Relaxed crystal structures

Sc5GeTe4 (I4/m), relaxed in r2SCAN+rVV10:
{"group": "I4/m", "cell": {"a": 9.189, "c": 5.775}, "sites": [["Sc", "2a", 0, 0, 0], ["Sc", "8h", 0.2287, 0.4051, 0], ["Ge", "2b", 0, 0, 0.5], ["Te", "8h", 0.0926, 0.6946, 0]]}

ScGeTe (P4/nmm), relaxed in r2SCAN+rVV10:
{"group": "P4/nmm", "origin": 2, "cell": {"a": 3.855, "c": 8.862}, "sites": [["Ge", "2a", 0.75, 0.25, 0], ["Sc", "2c", 0.25, 0.25, 0.2543], ["Te", "2c", 0.25, 0.25, 0.6306]]}

ScGeCl (P4/nmm), relaxed in r2SCAN+rVV10:
{"group": "P4/nmm", "origin": 2, "cell": {"a": 3.695, "c": 8.189}, "sites": [["Ge", "2a", 0.75, 0.25, 0], ["Sc", "2c", 0.25, 0.25, 0.2561], ["Cl", "2c", 0.25, 0.25, 0.6196]]}

Sc2Ge3Cl (Cmcm), relaxed in r2SCAN+rVV10:
{"group": "Cmcm", "cell": {"a": 3.736, "b": 31.882, "c": 3.728}, "sites": [["Sc", "4c", 0, 0.4477, 0.25], ["Sc", "4c", 0, 0.189, 0.25], ["Ge", "4c", 0, 0.0255, 0.25], ["Ge", "4c", 0, 0.8781, 0.25], ["Ge", "4c", 0, 0.6228, 0.25], ["Cl", "4c", 0, 0.2794, 0.25]]}

Sc2Ge3Br (Cmcm), relaxed in r2SCAN+rVV10:
{"group": "Cmcm", "cell": {"a": 3.737, "b": 34.442, "c": 3.724}, "sites": [["Sc", "4c", 0, 0.4518, 0.25], ["Sc", "4c", 0, 0.1742, 0.25], ["Ge", "4c", 0, 0.0236, 0.25], ["Ge", "4c", 0, 0.8875, 0.25], ["Ge", "4c", 0, 0.6136, 0.25], ["Br", "4c", 0, 0.2889, 0.25]]}

Sc4Ge5Cl (Cmcm), relaxed in r2SCAN+rVV10:
{"group": "Cmcm", "cell": {"a": 3.89, "b": 51.554, "c": 3.733}, "sites": [["Sc", "4c", 0, 0.473, 0.25], ["Sc", "4c", 0, 0.0712, 0.25], ["Sc", "4c", 0, 0.8705, 0.25], ["Sc", "4c", 0, 0.713, 0.25], ["Ge", "4c", 0, 0.0176, 0.25], ["Ge", "4c", 0, 0.4189, 0.25], ["Ge", "4c", 0, 0.6144, 0.25], ["Ge", "4c", 0, 0.1725, 0.25], ["Ge", "4c", 0, 0.3277, 0.25], ["Cl", "4c", 0, 0.7675, 0.25]]}

Sc4Ge7Cl (Cmcm), relaxed in r2SCAN+rVV10:
{"group": "Cmcm", "cell": {"a": 3.804, "b": 61.683, "c": 3.757}, "sites": [["Sc", "4c", 0, 0.4748, 0.25], ["Sc", "4c", 0, 0.0971, 0.25], ["Sc", "4c", 0, 0.8513, 0.25], ["Sc", "4c", 0, 0.7189, 0.25], ["Ge", "4c", 0, 0.0136, 0.25], ["Ge", "4c", 0, 0.9394, 0.25], ["Ge", "4c", 0, 0.5616, 0.25], ["Ge", "4c", 0, 0.3912, 0.25], ["Ge", "4c", 0, 0.6356, 0.25], ["Ge", "4c", 0, 0.1847, 0.25], ["Ge", "4c", 0, 0.3154, 0.25], ["Cl", "4c", 0, 0.7648, 0.25]]}

Sc4Ge7Cl (Cmcm), relaxed in PBEsol:
{"group": "Cmcm", "cell": {"a": 3.801, "b": 60.414, "c": 3.753}, "sites": [["Sc", "4c", 0, 0.4754, 0.25], ["Sc", "4c", 0, 0.0972, 0.25], ["Sc", "4c", 0, 0.8523, 0.25], ["Sc", "4c", 0, 0.719, 0.25], ["Ge", "4c", 0, 0.0144, 0.25], ["Ge", "4c", 0, 0.9393, 0.25], ["Ge", "4c", 0, 0.5612, 0.25], ["Ge", "4c", 0, 0.3924, 0.25], ["Ge", "4c", 0, 0.6358, 0.25], ["Ge", "4c", 0, 0.184, 0.25], ["Ge", "4c", 0, 0.3158, 0.25], ["Cl", "4c", 0, 0.765, 0.25]]}

Sc6Ge7Br (Cmcm), relaxed in r2SCAN+rVV10:
{"group": "Cmcm", "cell": {"a": 3.926, "b": 73.092, "c": 3.749}, "sites": [["Sc", "4c", 0, 0.481, 0.25], ["Sc", "4c", 0, 0.0501, 0.25], ["Sc", "4c", 0, 0.9121, 0.25], ["Sc", "4c", 0, 0.6192, 0.25], ["Sc", "4c", 0, 0.3401, 0.25], ["Sc", "4c", 0, 0.2186, 0.25], ["Ge", "4c", 0, 0.0123, 0.25], ["Ge", "4c", 0, 0.4433, 0.25], ["Ge", "4c", 0, 0.5815, 0.25], ["Ge", "4c", 0, 0.8739, 0.25], ["Ge", "4c", 0, 0.1496, 0.25], ["Ge", "4c", 0, 0.81, 0.25], ["Ge", "4c", 0, 0.6903, 0.25], ["Br", "4c", 0, 0.2653, 0.25]]}

Sc6Ge7Br (Pmmn), relaxed in r2SCAN+rVV10:
{"group": "Pmmn", "origin": 2, "cell": {"a": 3.992, "b": 3.714, "c": 37.684}, "sites": [["Sc", "2a", 0.25, 0.25, 0.0582], ["Sc", "2b", 0.25, 0.75, 0.135], ["Sc", "2b", 0.25, 0.75, 0.8043], ["Sc", "2a", 0.25, 0.25, 0.7314], ["Sc", "2a", 0.25, 0.25, 0.3302], ["Sc", "2b", 0.25, 0.75, 0.4117], ["Ge", "2b", 0.25, 0.75, -0.0013], ["Ge", "2a", 0.25, 0.25, 0.9244], ["Ge", "2b", 0.25, 0.75, 0.8778], ["Ge", "2b", 0.25, 0.75, 0.2082], ["Ge", "2a", 0.25, 0.25, 0.2562], ["Ge", "2a", 0.25, 0.25, 0.6584], ["Ge", "2b", 0.25, 0.75, 0.6121], ["Br", "2a", 0.25, 0.25, 0.4636]]}

Sc6Ge7Br (Cmcm), relaxed in r2SCAN+rVV10:
{"group": "Cmcm", "cell": {"a": 3.866, "b": 73.255, "c": 3.802}, "sites": [["Sc", "4c", 0, 0.481, 0.25], ["Sc", "4c", 0, 0.05, 0.25], ["Sc", "4c", 0, 0.588, 0.25], ["Sc", "4c", 0, 0.8811, 0.25], ["Sc", "4c", 0, 0.1599, 0.25], ["Sc", "4c", 0, 0.2816, 0.25], ["Ge", "4c", 0, 0.0122, 0.25], ["Ge", "4c", 0, 0.4433, 0.25], ["Ge", "4c", 0, 0.9185, 0.25], ["Ge", "4c", 0, 0.626, 0.25], ["Ge", "4c", 0, 0.3508, 0.25], ["Ge", "4c", 0, 0.81, 0.25], ["Ge", "4c", 0, 0.6899, 0.25], ["Br", "4c", 0, 0.2345, 0.25]]}
